Relaxed structures: Cs2CuAuI6

In Cs2CuAuI6, every Cs atom was replaced by K, Rb or Tl. Each began in the structure of Cs2CuAuI6, and the atoms and the lattice relaxed within its symmetry.

Cs2CuAuI6 (I4/mmm), relaxed in PBEsol (GPAW):
{"group": "I4/mmm", "cell": {"a": 8.069, "c": 11.781}, "sites": [["Au", "2b", 0, 0, 0.5], ["Cs", "4d", 0, 0.5, 0.25], ["Cu", "2a", 0, 0, 0], ["I", "4e", 0, 0, 0.2105], ["I", "8h", 0.236, 0.236, 0.5]]}

Cs2CuAuI6 (I4/mmm), relaxed in vdW-DF-C09 (SIESTA):
{"group": "I4/mmm", "cell": {"a": 8.026, "c": 11.583}, "sites": [["Au", "2b", 0, 0, 0.5], ["Cs", "4d", 0, 0.5, 0.25], ["Cu", "2a", 0, 0, 0], ["I", "4e", 0, 0, 0.2215], ["I", "8h", 0.2426, 0.2426, 0.5]]}

K2CuAuI6 (I4/mmm), unstable to distortion according to a learned potential, relaxed in HSE06 (VASP):
{"group": "I4/mmm", "cell": {"a": 8.233, "c": 12.053}, "sites": [["Au", "2b", 0, 0, 0.5], ["Cu", "2a", 0, 0, 0], ["I", "4e", 0, 0, 0.2042], ["I", "8h", 0.2278, 0.2278, 0.5], ["K", "4d", 0, 0.5, 0.25]]}

K2CuAuI6 (I4/mmm), unstable to distortion according to a learned potential, relaxed in PBEsol (GPAW):
{"group": "I4/mmm", "cell": {"a": 7.981, "c": 11.612}, "sites": [["Au", "2b", 0, 0, 0.5], ["Cu", "2a", 0, 0, 0], ["I", "4e", 0, 0, 0.2146], ["I", "8h", 0.2384, 0.2384, 0.5], ["K", "4d", 0, 0.5, 0.25]]}

K2CuAuI6 (I4/mmm), unstable to distortion according to a learned potential, relaxed in vdW-DF-C09 (SIESTA):
{"group": "I4/mmm", "cell": {"a": 7.966, "c": 11.473}, "sites": [["Au", "2b", 0, 0, 0.5], ["Cu", "2a", 0, 0, 0], ["I", "4e", 0, 0, 0.2241], ["I", "8h", 0.2439, 0.2439, 0.5], ["K", "4d", 0, 0.5, 0.25]]}

Rb2CuAuI6 (I4/mmm), unstable to distortion according to a learned potential, relaxed in PBEsol (GPAW):
{"group": "I4/mmm", "cell": {"a": 8.018, "c": 11.681}, "sites": [["Au", "2b", 0, 0, 0.5], ["Cu", "2a", 0, 0, 0], ["I", "4e", 0, 0, 0.2129], ["I", "8h", 0.2374, 0.2374, 0.5], ["Rb", "4d", 0, 0.5, 0.25]]}

Rb2CuAuI6 (I4/mmm), unstable to distortion according to a learned potential, relaxed in r2SCAN (VASP):
{"group": "I4/mmm", "cell": {"a": 8.192, "c": 11.939}, "sites": [["Au", "2b", 0, 0, 0.5], ["Cu", "2a", 0, 0, 0], ["I", "4e", 0, 0, 0.2069], ["I", "8h", 0.2316, 0.2316, 0.5], ["Rb", "4d", 0, 0.5, 0.25]]}

Rb2CuAuI6 (I4/mmm), unstable to distortion according to a learned potential, relaxed in vdW-DF-C09 (SIESTA):
{"group": "I4/mmm", "cell": {"a": 7.993, "c": 11.518}, "sites": [["Au", "2b", 0, 0, 0.5], ["Cu", "2a", 0, 0, 0], ["I", "4e", 0, 0, 0.2231], ["I", "8h", 0.2433, 0.2433, 0.5], ["Rb", "4d", 0, 0.5, 0.25]]}

Tl2CuAuI6 (I4/mmm), unstable to distortion according to a learned potential, relaxed in PBEsol (GPAW):
{"group": "I4/mmm", "cell": {"a": 7.847, "c": 11.36}, "sites": [["Au", "2b", 0, 0, 0.5], ["Cu", "2a", 0, 0, 0], ["I", "4e", 0, 0, 0.2208], ["I", "8h", 0.2423, 0.2423, 0.5], ["Tl", "4d", 0, 0.5, 0.25]]}

Tl2CuAuI6 (I4/mmm), unstable to distortion according to a learned potential, relaxed in r2SCAN (VASP):
{"group": "I4/mmm", "cell": {"a": 8.03, "c": 11.692}, "sites": [["Au", "2b", 0, 0, 0.5], ["Cu", "2a", 0, 0, 0], ["I", "4e", 0, 0, 0.2127], ["I", "8h", 0.236, 0.236, 0.5], ["Tl", "4d", 0, 0.5, 0.25]]}

Tl2CuAuI6 (I4/mmm), unstable to distortion according to a learned potential, relaxed in vdW-DF-C09 (SIESTA):
{"group": "I4/mmm", "cell": {"a": 7.868, "c": 11.143}, "sites": [["Au", "2b", 0, 0, 0.5], ["Cu", "2a", 0, 0, 0], ["I", "4e", 0, 0, 0.2359], ["I", "8h", 0.2493, 0.2493, 0], ["Tl", "4d", 0, 0.5, 0.25]]}

Tl2CuAuI6 (I4/mmm), held on the lattice of Cs2CuAuI6, relaxed in HSE06 (VASP):
{"group": "I4/mmm", "cell": {"a": 8.384, "c": 12.305}, "sites": [["Au", "2b", 0, 0, 0.5], ["Cu", "2a", 0, 0, 0], ["I", "4e", 0, 0, 0.1995], ["I", "8h", 0.2237, 0.2237, 0.5], ["Tl", "4d", 0, 0.5, 0.25]]}

Tl2CuAuI6 (I4/mmm), held on the lattice of Cs2CuAuI6, relaxed in PBEsol (GPAW):
{"group": "I4/mmm", "cell": {"a": 8.069, "c": 11.782}, "sites": [["Au", "2b", 0, 0, 0.5], ["Cu", "2a", 0, 0, 0], ["I", "4e", 0, 0, 0.2111], ["I", "8h", 0.236, 0.236, 0.5], ["Tl", "4d", 0, 0.5, 0.25]]}

Tl2CuAuI6 (I4/mmm), held on the lattice of Cs2CuAuI6, relaxed in r2SCAN (VASP):
{"group": "I4/mmm", "cell": {"a": 8.275, "c": 12.079}, "sites": [["Au", "2b", 0, 0, 0.5], ["Cu", "2a", 0, 0, 0], ["I", "4e", 0, 0, 0.2043], ["I", "8h", 0.2294, 0.2294, 0.5], ["Tl", "4d", 0, 0.5, 0.25]]}

Tl2CuAuI6 (I4/mmm), held on the lattice of Cs2CuAuI6, relaxed in vdW-DF-C09 (SIESTA):
{"group": "I4/mmm", "cell": {"a": 8.027, "c": 11.58}, "sites": [["Au", "2b", 0, 0, 0.5], ["Cu", "2a", 0, 0, 0], ["I", "4e", 0, 0, 0.2223], ["I", "8h", 0.2427, 0.2427, 0.5], ["Tl", "4d", 0, 0.5, 0.25]]}
